Relaxed surfaces of Hf5Te4 (I4/m)

Miller indices refer to the conventional cell with roughly a = 10.7 Å, c = 3.8 Å. A slab's termination, or an adsorbate's site, needn't be the most stable one. Unless it was free, the lattice is the bulk crystal's, which may come from another functional.

A (121) slab (20 Hf and 16 Te atoms), relaxed in r2SCAN:
36
Lattice="7.8062 0 0 1.389 9.3767 0 0 0 26.1988" pbc="T T F"
Te 5.285 1.319 7.199
Te 5.093 6.833 7.876
Hf 4.851 4.024 8.333
Te 2.022 3.526 8.694
Hf 7.541 5.375 8.774
Hf 7.286 2.24 8.931
Hf 7.381 8.415 8.896
Hf 2.529 6.31 9.351
Te 2.253 9.139 9.651
Hf 5.431 6.03 10.798
Te 5.392 3.102 10.876
Te 5.732 8.953 11.092
Hf 8.197 4.09 11.365
Hf 8.24 7.164 11.495
Hf 6.892 0.839 11.773
Te 2.88 5.473 12.059
Hf 3.233 8.331 12.369
Te 1.675 1.822 12.709
Te 6.595 5.38 13.489
Hf 6.425 8.247 13.83
Te 5.389 1.728 14.14
Hf 1.377 6.362 14.425
Hf 0.029 0.037 14.704
Hf 7.879 3.111 14.834
Te 3.926 7.625 15.107
Te 2.877 4.099 15.323
Hf 2.839 1.171 15.401
Te 7.406 7.439 16.547
Hf 5.74 0.892 16.848
Hf 0.984 4.961 17.268
Hf 2.277 8.162 17.302
Hf 0.728 1.826 17.425
Te 6.248 3.675 17.505
Hf 3.418 3.177 17.865
Te 3.176 0.368 18.323
Te 2.984 5.882 19

A (231) slab (25 Hf and 20 Te atoms), relaxed in r2SCAN:
45
Lattice="7.8062 0 0 2.3151 11.9299 0 0 0 26.2812" pbc="T T F"
Te 4.946 4.735 7.338
Te 7.536 11.222 8.012
Hf 7.372 6.26 8.052
Hf 4.693 2.074 8.341
Te 2.093 7.578 8.483
Hf 7.352 3.509 8.682
Hf 2.323 4.732 8.887
Te 1.959 1.853 9.064
Hf 7.242 0.594 9.49
Te 5.789 7.933 9.731
Hf 8.294 9.355 10.175
Hf 5.393 5.097 10.306
Hf 8.238 6.275 10.809
Te 3.101 10.403 10.906
Te 5.479 2.216 10.967
Hf 3.312 7.502 11.222
Hf 8.243 3.159 11.516
Te 2.897 4.665 11.676
Te 6.743 10.693 12.195
Hf 6.942 0.217 12.58
Hf 6.333 7.855 12.626
Te 6.509 4.991 13.039
Hf 9.195 9.08 13.141
Te 1.76 1.239 13.243
Hf 1.327 6.013 13.701
Hf 4.251 10.304 13.656
Te 3.841 7.466 14.086
Te 5.372 1.565 14.605
Hf 7.833 3.071 14.766
Hf 7.272 10.658 15.059
Te 2.79 4.014 15.314
Te 7.484 7.757 15.375
Hf 2.346 11.885 15.472
Hf 2.877 1.133 15.975
Hf 2.29 8.805 16.106
Te 4.795 10.227 16.55
Hf 8.834 5.636 16.791
Te 6.31 4.376 17.217
Hf 5.946 1.498 17.395
Hf 0.917 2.721 17.599
Te 8.491 10.581 17.798
Hf 3.576 4.156 17.94
Hf 3.213 11.9 18.23
Te 3.048 6.938 18.269
Te 3.324 1.495 18.943

A (411) slab (25 Hf and 20 Te atoms), relaxed in r2SCAN:
45
Lattice="9.479 0 0 3.7595 10.7224 0 0 0 25.6927" pbc="T T F"
Te 1.053 2.207 7.184
Hf 7.791 2.456 7.992
Te 7.766 8.65 8.156
Te 4.954 2.408 8.259
Hf 2.866 0.43 8.479
Hf 9.232 0.142 8.784
Hf 9.953 10.555 9.01
Te 11.809 8.245 9.362
Te 8.492 4.723 9.579
Hf 5.165 8.381 9.601
Hf 5.645 4.653 10.007
Hf 10.216 2.507 10.326
Te 2.819 4.492 10.47
Hf 7.109 2.166 10.772
Hf 4.026 1.924 11.057
Te 5.701 10.657 11.07
Hf 12.337 10.214 11.603
Te 6.344 6.886 11.759
Te 9.444 10.337 11.758
Hf 3.429 6.933 11.922
Hf 8.028 4.604 12.502
Te 10.094 6.614 12.661
Hf 4.903 4.301 12.846
Te 9.192 1.988 13.032
Hf 1.779 3.998 13.19
Hf 6.378 1.669 13.77
Te 3.462 1.716 13.934
Te 4.123 8.987 13.935
Hf 10.708 9.11 14.089
Hf 5.781 6.678 14.636
Te 7.865 8.667 14.623
Hf 2.698 6.436 14.92
Te 6.987 4.11 15.222
Hf 9.07 6.095 15.367
Hf 4.162 3.949 15.686
Hf 4.642 0.221 16.092
Te 10.794 3.879 16.114
Te 7.477 0.357 16.331
Hf 3.613 8.77 16.683
Hf 10.054 8.46 16.908
Hf 6.941 8.172 17.214
Te 4.853 6.194 17.433
Te 5.801 10.675 17.536
Hf 11.495 6.146 17.7
Te 8.754 6.395 18.508

A (101) slab (15 Hf and 12 Te atoms), relaxed in r2SCAN with the first 9 atoms held:
27
Lattice="7.8062 0 0 0.463 7.7925 0 0 0 24.9207" pbc="T T F"
Te 4.413 0.975 11.083
Hf 7.343 6.92 11.271
Te 2.004 5.072 11.458
Te 0.772 1.498 12.287
Hf 4.527 6.193 12.384
Hf 7.31 4.101 12.593
Hf 5.988 1.073 13.532
Hf 1.427 6.774 13.741
Te 4.719 3.677 13.838
Te 5.536 1.406 7.243
Te 2.828 6.159 7.735
Hf 0.461 7.744 7.983
Te 1.562 2.333 8.462
Hf 5.38 7.003 8.897
Hf 0.434 4.934 9.14
Hf 6.922 1.951 10.014
Te 5.596 4.488 10.168
Hf 2.387 7.631 10.24
Te 3.44 0.103 14.681
Hf 6.475 6.075 14.676
Te 1.161 4.47 15.549
Hf 6.505 3.097 15.87
Te 7.667 0.449 16.073
Hf 4.01 5.318 16.078
Hf 4.991 0.285 16.976
Hf 6.632 5.5 17.499
Te 4.692 3.154 18.078
